Relaxed crystal structures

FeVO4 (P2/c), relaxed in r2SCAN:
{"group": "P2/c", "cell": {"a": 4.483, "b": 5.511, "c": 4.779, "beta": 90.37}, "sites": [["Fe", "2f", 0.5, 0.6827, 0.25], ["V", "2e", 0, 0.182, 0.25], ["O", "4g", 0.2216, 0.1126, 0.9343], ["O", "4g", 0.2582, 0.3758, 0.4046]]}

Cu3V2O8 (P-1), relaxed in r2SCAN:
{"group": "P-1", "cell": {"a": 5.009, "b": 5.385, "c": 5.942, "alpha": 69.6, "beta": 81.94, "gamma": 65.99}, "sites": [["Cu", "1a", 0, 0, 0], ["Cu", "2i", 0.4541, 0.0572, 0.2436], ["V", "2i", 0.2212, 0.5649, 0.6565], ["O", "2i", 0.2405, 0.2123, 0.8837], ["O", "2i", 0.2722, 0.7408, 0.8262], ["O", "2i", 0.1456, 0.2951, 0.3888], ["O", "2i", 0.3456, 0.7255, 0.3626]]}

Cu4V2O9 (P-1), relaxed in r2SCAN:
{"group": "P-1", "cell": {"a": 6.18, "b": 7.092, "c": 9.722, "alpha": 128.33, "beta": 112.07, "gamma": 37.7}, "sites": [["Cu", "2i", 0.5174, 0.2372, 0.3446], ["Cu", "2i", 0.3373, 0.3552, -0.001], ["V", "2i", 0.7386, 0.016, 0.6714], ["O", "1f", 0.5, 0, 0.5], ["O", "2i", 0.2579, 0.1186, 0.2279], ["O", "2i", 0.1303, 0.2208, 0.8578], ["O", "2i", 0.8276, 0.2877, 0.4302], ["O", "2i", 0.4869, 0.5476, 0.1703]]}

Mg4V2O9 (P-1), no spin, relaxed in r2SCAN:
{"group": "P-1", "cell": {"a": 5.124, "b": 5.042, "c": 7.41, "alpha": 106.83, "beta": 88.33, "gamma": 61.02}, "sites": [["Mg", "2i", 0.5229, 0.2453, 0.3497], ["Mg", "2i", 0.3108, 0.3429, -0.008], ["V", "2i", 0.8167, 0.0844, 0.692], ["O", "1f", 0.5, 0, 0.5], ["O", "2i", 0.2992, 0.0909, 0.1727], ["O", "2i", 0.0443, 0.1951, 0.835], ["O", "2i", 0.8463, 0.2699, 0.489], ["O", "2i", 0.5141, 0.5123, 0.1886]]}

Cu4V2O9 (P1), relaxed in r2SCAN:
{"group": "P1", "cell": {"a": 5.441, "b": 5.669, "c": 5.982, "alpha": 82.24, "beta": 92.8, "gamma": 92.92}, "sites": [["Cu", "1a", 0.111, 0.556, 0.778], ["Cu", "1a", 0.8932, 0.5013, 0.198], ["Cu", "1a", 0.2022, 0.1677, 0.5637], ["Cu", "1a", 0.3303, 0.7217, 0.3316], ["V", "1a", 0.3787, 0.2352, 0.1184], ["V", "1a", 0.6353, 0.8858, 0.8311], ["O", "1a", 0.0854, 0.4983, 0.4785], ["O", "1a", 0.1347, 0.1018, 0.2599], ["O", "1a", 0.2118, 0.5636, 0.0813], ["O", "1a", 0.3494, 0.2924, 0.8222], ["O", "1a", 0.3853, 0.8646, 0.6246], ["O", "1a", 0.5898, 0.3641, 0.2878], ["O", "1a", 0.5366, 0.943, 0.1039], ["O", "1a", 0.7804, 0.6202, 0.879], ["O", "1a", 0.8418, 1.0836, 0.7326]]}

Co2VO5 (Cc), relaxed in r2SCAN:
{"group": "Cc", "cell": {"a": 9.825, "b": 4.848, "c": 6.765, "beta": 110.73}, "sites": [["Co", "4a", 0, -0.0085, 0], ["Co", "4a", 0.6392, -0.01, 0.2258], ["V", "4a", 0.3665, -0.0046, 0.2617], ["O", "4a", 0.9069, 0.3313, 0.0416], ["O", "4a", 0.0768, 0.6599, 0.9465], ["O", "4a", 0.694, 0.6224, 0.1482], ["O", "4a", 0.3229, 0.673, 0.3532], ["O", "4a", 0.495, 0.3088, 0.2539]]}

Co2VO5 (P-1), relaxed in r2SCAN:
{"group": "P-1", "cell": {"a": 5.487, "b": 4.851, "c": 6.752, "alpha": 90.74, "beta": 107.61, "gamma": 116.31}, "sites": [["Co", "1a", 0, 0, 0], ["Co", "1b", 0, 0, 0.5], ["Co", "2i", 0.2693, 0.6315, 0.2251], ["V", "2i", 0.7238, 0.3588, 0.2711], ["O", "2i", 0.8382, 0.2546, 0.0607], ["O", "2i", 0.3843, 0.3172, 0.1492], ["O", "2i", 0.9884, 0.8036, 0.2475], ["O", "2i", 0.6459, 0.9976, 0.3567], ["O", "2i", 0.1787, 0.4229, 0.4637]]}

Co2VO5 (P-1), relaxed in PBE:
{"group": "P-1", "cell": {"a": 5.383, "b": 4.862, "c": 6.865, "alpha": 90.51, "beta": 108.27, "gamma": 116.86}, "sites": [["Co", "1a", 0, 0, 0], ["Co", "1b", 0, 0, 0.5], ["Co", "2i", 0.2336, 0.6113, 0.2134], ["V", "2i", 0.7193, 0.353, 0.2823], ["O", "2i", 0.84, 0.2614, 0.0575], ["O", "2i", 0.3791, 0.3411, 0.1546], ["O", "2i", 0.9974, 0.8017, 0.2468], ["O", "2i", 0.6172, 0.9702, 0.3421], ["O", "2i", 0.1787, 0.4277, 0.4546]]}

Co3V2O9 (P-1), relaxed in r2SCAN:
{"group": "P-1", "cell": {"a": 5.27, "b": 4.753, "c": 7.058, "alpha": 78.63, "beta": 94.42, "gamma": 71.62}, "sites": [["Co", "1a", 0, 0, 0], ["Co", "2i", 0.4582, 0.2347, 0.1078], ["V", "2i", 0.1203, 0.5808, 0.7152], ["O", "1g", 0, 0.5, 0.5], ["O", "2i", 0.1599, 0.1589, 0.2263], ["O", "2i", 0.2814, 0.6469, 0.0196], ["O", "2i", 0.2823, 0.1975, 0.8714], ["O", "2i", 0.3519, 0.741, 0.6617]]}
